Relaxed structures from a DFT study of a free-standing (110) film of 8 cation layers cut from monoclinic (P21/c) HfO2; with 2 × (O replaced by 2 F) on each face per 38 Å² cell

They can include metastable forms, forms that only their symmetry keeps from distorting, and reference structures, such as a clean host or a free molecule. Many lattices were held, and may come from another functional. Learned potentials proposed many of the starting structures, and made any amorphous part.

A film (8 F, 16 Hf and 28 O atoms), relaxed in r2SCAN+rVV10:
52
Lattice="5.2489 0 0 -0.8223 7.2154 0 0 0 30.1" pbc="T T F"
F 4.708 0.077 7.02
F 4.151 4.133 7.061
F 3.175 2.05 8.549
F 1.859 6.54 8.668
O 0.479 2.002 8.793
Hf 4.666 3.753 8.844
Hf 4.573 0.321 8.879
O 4.558 5.755 9.356
O 1.218 4.127 9.845
Hf 1.925 2.216 10.299
Hf 1.066 6.038 10.537
O 3.707 3.362 10.602
O 3.293 0.51 10.715
O 0.695 0.543 10.781
O 2.36 5.569 12.13
O -0.256 5.47 12.179
O 1.839 2.746 12.262
Hf 4.578 0.056 12.369
Hf 3.667 3.843 12.584
O 4.486 2.011 12.957
O 1.106 0.326 13.55
Hf 1.125 5.714 13.919
Hf 1.041 2.29 14.101
O 2.916 6.842 14.212
O -0.176 4.065 14.312
O 2.452 3.993 14.369
O 2.346 1.838 15.732
O 4.975 1.767 15.789
O 1.06 6.204 15.89
Hf 3.757 3.541 16
Hf 3.674 0.117 16.182
O 3.692 5.505 16.552
O 0.313 3.82 17.145
Hf 1.132 1.988 17.518
Hf 0.221 5.775 17.732
O 2.96 3.085 17.839
O 5.055 0.361 17.922
O 2.439 0.262 17.972
O 4.104 5.288 19.321
O 1.506 5.321 19.386
O 1.091 2.47 19.5
Hf 2.911 7.008 19.564
Hf 2.874 3.614 19.803
O 3.581 1.703 20.257
O 0.241 0.076 20.744
Hf 0.226 5.51 21.222
Hf 0.134 2.078 21.257
O 4.321 3.829 21.308
F 2.118 6.505 21.433
F 1.625 3.782 21.552
F 0.653 1.699 23.039
F 0.084 5.755 23.08

A film (8 F, 16 Hf and 28 O atoms), relaxed in r2SCAN+rVV10:
52
Lattice="5.2489 0 0 -0.8223 7.2154 0 0 0 30.1" pbc="T T F"
F 4.334 4.329 7.019
F 3.896 7.121 7.075
O 3.196 2.056 8.592
O 0.502 2.002 8.669
F 1.779 6.449 8.71
Hf 4.431 0.473 8.842
Hf 4.563 3.615 8.755
F 4.372 5.715 9.355
O 1.023 4.115 9.895
Hf 1.913 2.237 10.208
O 3.602 3.497 10.587
Hf 1.032 6.023 10.586
O 0.609 0.496 10.653
O 3.225 0.483 10.754
O 2.297 5.572 12.142
O -0.321 5.494 12.167
O 1.843 2.7 12.254
Hf 4.531 0.068 12.364
Hf 3.61 3.838 12.568
O 4.482 2.03 12.906
O 1.062 0.333 13.529
Hf 1.072 5.727 13.928
Hf 1.012 2.306 14.071
O 2.864 6.872 14.199
O -0.217 4.074 14.299
O 2.407 4.013 14.362
O 2.304 1.856 15.72
O 4.932 1.784 15.776
O 1.016 6.224 15.887
Hf 3.716 3.559 15.988
Hf 3.631 0.141 16.175
O 3.653 5.528 16.533
O 0.264 3.842 17.14
Hf 1.086 2.01 17.503
Hf 0.171 5.797 17.727
O 2.909 3.113 17.826
O 5.008 0.384 17.915
O 2.393 0.284 17.963
O 4.05 5.314 19.308
O 1.452 5.346 19.384
O 1.044 2.49 19.489
Hf 2.86 7.032 19.557
Hf 2.821 3.639 19.79
O 3.534 1.731 20.243
O 0.186 0.099 20.745
Hf 0.079 2.105 21.248
Hf 0.176 5.536 21.22
O 4.267 3.857 21.297
F 2.063 6.539 21.427
F 1.573 3.802 21.544
F 0.559 1.733 23.042
F 0.052 5.77 23.081

A film (8 F, 16 Hf and 28 O atoms), relaxed in r2SCAN+rVV10:
52
Lattice="5.2489 0 0 -0.8223 7.2154 0 0 0 30.3" pbc="T T F"
F 4.689 0.078 7.025
F 4.138 4.137 7.067
F 3.157 2.053 8.553
F 1.837 6.545 8.675
O 0.459 2.004 8.797
Hf 4.552 0.324 8.883
Hf 4.646 3.758 8.852
O 4.537 5.76 9.362
O 1.197 4.131 9.85
Hf 1.907 2.22 10.297
Hf 1.043 6.043 10.544
O 3.685 3.37 10.608
O 3.273 0.513 10.72
O 0.675 0.548 10.789
O 2.332 5.573 12.139
O -0.281 5.475 12.186
O 1.818 2.753 12.259
Hf 4.552 0.057 12.376
Hf 3.642 3.854 12.597
O 4.464 2.019 12.947
O 1.074 0.329 13.564
Hf 1.099 5.719 13.933
Hf 1.01 2.305 14.076
O 2.887 6.85 14.216
O -0.204 4.071 14.324
O 2.425 3.999 14.38
O 2.327 1.832 15.702
O 4.951 1.772 15.778
O 1.053 6.187 15.915
Hf 3.717 3.552 16.052
Hf 3.664 0.101 16.198
O 3.689 5.514 16.558
O 0.237 3.796 17.214
Hf 1.123 1.961 17.403
O 2.823 3.143 17.849
Hf 0.219 5.785 17.772
O 5.062 0.364 17.912
O 2.444 0.309 17.971
F 0.974 2.373 19.422
O 4.116 5.321 19.383
O 1.516 5.387 19.363
Hf 2.948 7.08 19.614
Hf 2.81 3.699 19.914
O 3.584 1.794 20.215
O 0.272 0.172 20.79
Hf 0.236 5.474 21.264
O 1.43 3.674 21.411
O 4.167 3.907 21.423
F 2.136 6.535 21.439
Hf 0.018 2.163 21.468
F 0.092 5.851 23.1
F -0.188 1.719 23.275
